Relaxed surfaces of KFeO2 (Pna21)

Miller indices refer to the conventional cell with roughly a = 5.7 Å, b = 7.7 Å, c = 5.7 Å. A slab's termination, or an adsorbate's site, needn't be the most stable one. Unless it was free, the lattice is the bulk crystal's, which may come from another functional.

A (110) slab (12 Fe, 12 K and 24 O atoms), relaxed in r2SCAN+U with the first 16 atoms held:
48
Lattice="5.6525 0 0 0 9.8042 0 0 0 29.0918" pbc="T T F"
K 2.926 7.198 12.424
O 0.309 6.462 12.574
O 3.136 0.009 13.016
K 0.1 9.078 13.166
K 2.926 3.888 13.567
O 0.309 3.981 14.312
Fe 5.64 5.823 14.305
O 3.843 6.119 14.737
Fe 2.813 0.592 14.764
O 1.017 1.096 14.906
O 3.843 2.042 15.329
Fe 5.64 2.546 15.471
O 1.017 6.823 15.498
Fe 2.813 7.119 15.93
O 3.136 8.961 15.922
K 0.1 9.054 16.667
K 2.9 1.094 8.1
K 0.102 3.391 8.141
O 0.028 0.599 8.336
O 3.083 3.636 8.284
K 2.844 6.947 8.915
O 0.277 7.503 9.695
Fe 5.552 9.293 9.666
Fe 2.837 3.954 10.046
O 3.748 9.3 10.081
O 1.077 4.584 10.274
O 3.889 5.361 10.747
Fe 5.641 5.976 10.803
O 0.972 0.252 10.932
O 3.079 2.422 11.151
Fe 2.792 0.598 11.286
K 0.083 2.673 11.842
K 2.885 3.944 16.856
O 0.378 3.096 17.203
O 3.08 6.536 17.71
K 0.075 5.692 17.861
K 2.848 0.644 18.263
Fe 5.579 2.57 18.947
O 0.28 0.693 19.034
O 3.769 2.877 19.127
Fe 2.789 7.056 19.493
O 0.958 7.545 19.683
O 3.803 8.568 19.923
Fe 5.539 8.982 19.911
O 0.844 3.691 20.089
Fe 2.673 3.998 20.104
O 3.177 5.701 20.684
K 0.034 5.664 21.464

A (110) slab (12 Fe, 12 K and 24 O atoms), relaxed in r2SCAN+U with the first 18 atoms held:
48
Lattice="5.6525 0 0 0 9.8042 0 0 0 29.051" pbc="T T F"
O 0.309 9.795 11.982
O 3.136 3.342 12.424
K 0.1 2.607 12.574
K 2.926 7.221 12.975
O 0.309 7.314 13.72
Fe 5.64 9.157 13.713
O 3.843 9.453 14.145
Fe 2.813 3.925 14.172
O 1.017 4.429 14.314
O 3.843 5.375 14.737
O 1.017 0.352 14.906
Fe 5.64 5.879 14.879
Fe 2.813 0.648 15.338
O 3.136 2.49 15.331
K 0.1 2.583 16.076
K 2.926 7.198 16.477
O 0.309 6.462 16.627
O 3.136 0.009 17.069
K 0.152 7.193 7.496
O 3.1 7.384 7.723
K 2.984 0.171 8.249
O 0.32 0.46 8.918
Fe 5.589 2.156 9.411
Fe 2.863 7.118 9.49
O 3.83 2.43 9.682
O 1.068 7.537 9.941
O 1.03 3.333 10.227
Fe 5.648 8.972 10.334
O 3.246 5.501 10.39
O 3.877 8.453 10.401
Fe 2.839 3.745 10.617
K 0.057 5.704 11.394
K 2.932 0.652 11.834
K 0.106 9.152 17.217
K 2.883 4.1 17.657
Fe 0.012 6.059 18.433
Fe 2.821 0.832 18.717
O 1.05 1.351 18.65
O 0.42 4.303 18.661
O 3.857 6.47 18.824
O 3.894 2.267 19.11
O 1.004 7.374 19.369
Fe 0.037 2.686 19.561
Fe 2.762 7.648 19.64
O 3.146 9.344 20.133
K 0.158 9.632 20.802
O 0.273 2.42 21.328
K 2.978 2.611 21.556

A (011) slab (24 Fe, 24 K and 48 O atoms, net moment 4 μB), relaxed in r2SCAN+U with the first 36 atoms held:
96
Lattice="9.767 0 0 0 11.4332 0 0 0 29.3891" pbc="T T F"
O 5.058 2.963 12.39
O 0.175 5.612 12.39
O 5.058 8.679 12.39
O 0.175 11.329 12.39
K 7.376 0.247 13.085
K 2.493 2.611 13.085
K 7.376 5.963 13.085
K 2.493 8.328 13.085
O 2.638 0.104 14.107
O 7.522 2.754 14.107
Fe 5.696 3.141 14.139
Fe 0.813 5.434 14.139
O 2.638 5.821 14.107
O 7.522 8.471 14.107
Fe 5.696 8.857 14.139
Fe 0.813 11.151 14.139
O 0.599 3.656 14.686
O 5.483 4.919 14.686
O 0.599 9.373 14.686
O 5.483 10.635 14.686
Fe 4.079 0.282 15.287
O 9.549 0.798 15.266
O 4.666 2.061 15.266
Fe 8.963 2.576 15.287
Fe 4.079 5.999 15.287
O 9.549 6.514 15.266
O 4.666 7.777 15.266
Fe 8.963 8.293 15.287
K 2.53 3.105 16.524
K 7.413 5.47 16.524
K 2.53 8.822 16.524
K 7.413 11.186 16.524
O 8.329 2.963 16.999
O 3.446 5.612 16.999
O 8.329 8.679 16.999
O 3.446 11.329 16.999
O 6.74 0.421 8.11
O 1.856 2.437 8.11
K 3.969 0.58 8.273
K 8.853 2.278 8.273
K 4.245 5.729 8.663
K 9.129 8.563 8.663
O 9.12 6.021 9.41
O 4.236 8.271 9.41
O 4.148 2.915 9.596
Fe 2.309 3.1 9.6
Fe 7.192 11.192 9.6
O 9.032 11.376 9.596
Fe 7.468 5.367 9.891
Fe 2.584 8.924 9.891
O 7.15 3.543 10.073
O 2.153 4.85 10.144
O 7.037 9.442 10.144
O 2.267 10.749 10.073
Fe 0.777 0.257 10.632
Fe 5.661 2.601 10.632
Fe 0.751 6.024 10.628
Fe 5.635 8.267 10.628
O 6.186 0.762 10.726
O 1.302 2.097 10.726
O 6.182 6.476 10.657
O 1.299 7.816 10.657
K 9.007 3.103 11.924
K 4.094 5.446 11.925
K 8.977 8.845 11.925
K 4.124 11.188 11.924
K 0.874 0.127 17.609
K 5.757 2.731 17.609
K 0.907 6.076 17.745
K 5.791 8.215 17.745
Fe 4.043 5.399 18.75
Fe 8.927 8.892 18.75
O 5.844 0.2 18.783
O 0.96 2.658 18.783
Fe 8.93 3.227 18.757
O 5.874 5.696 18.783
O 0.99 8.596 18.783
Fe 4.046 11.064 18.757
O 8.794 4.997 19.205
O 3.91 9.294 19.205
O 3.854 3.553 19.281
O 8.737 10.738 19.281
Fe 7.405 0.455 19.636
Fe 2.521 2.404 19.636
O 2.995 6.448 19.818
O 7.879 7.843 19.818
O 2.923 0.67 19.895
O 7.806 2.189 19.895
Fe 7.363 6.035 19.914
Fe 2.479 8.256 19.914
K 5.893 3.528 21.169
K 1.01 10.763 21.169
K 0.14 6.711 21.488
K 5.024 7.58 21.488
O 6.94 5.733 21.633
O 2.056 8.558 21.633
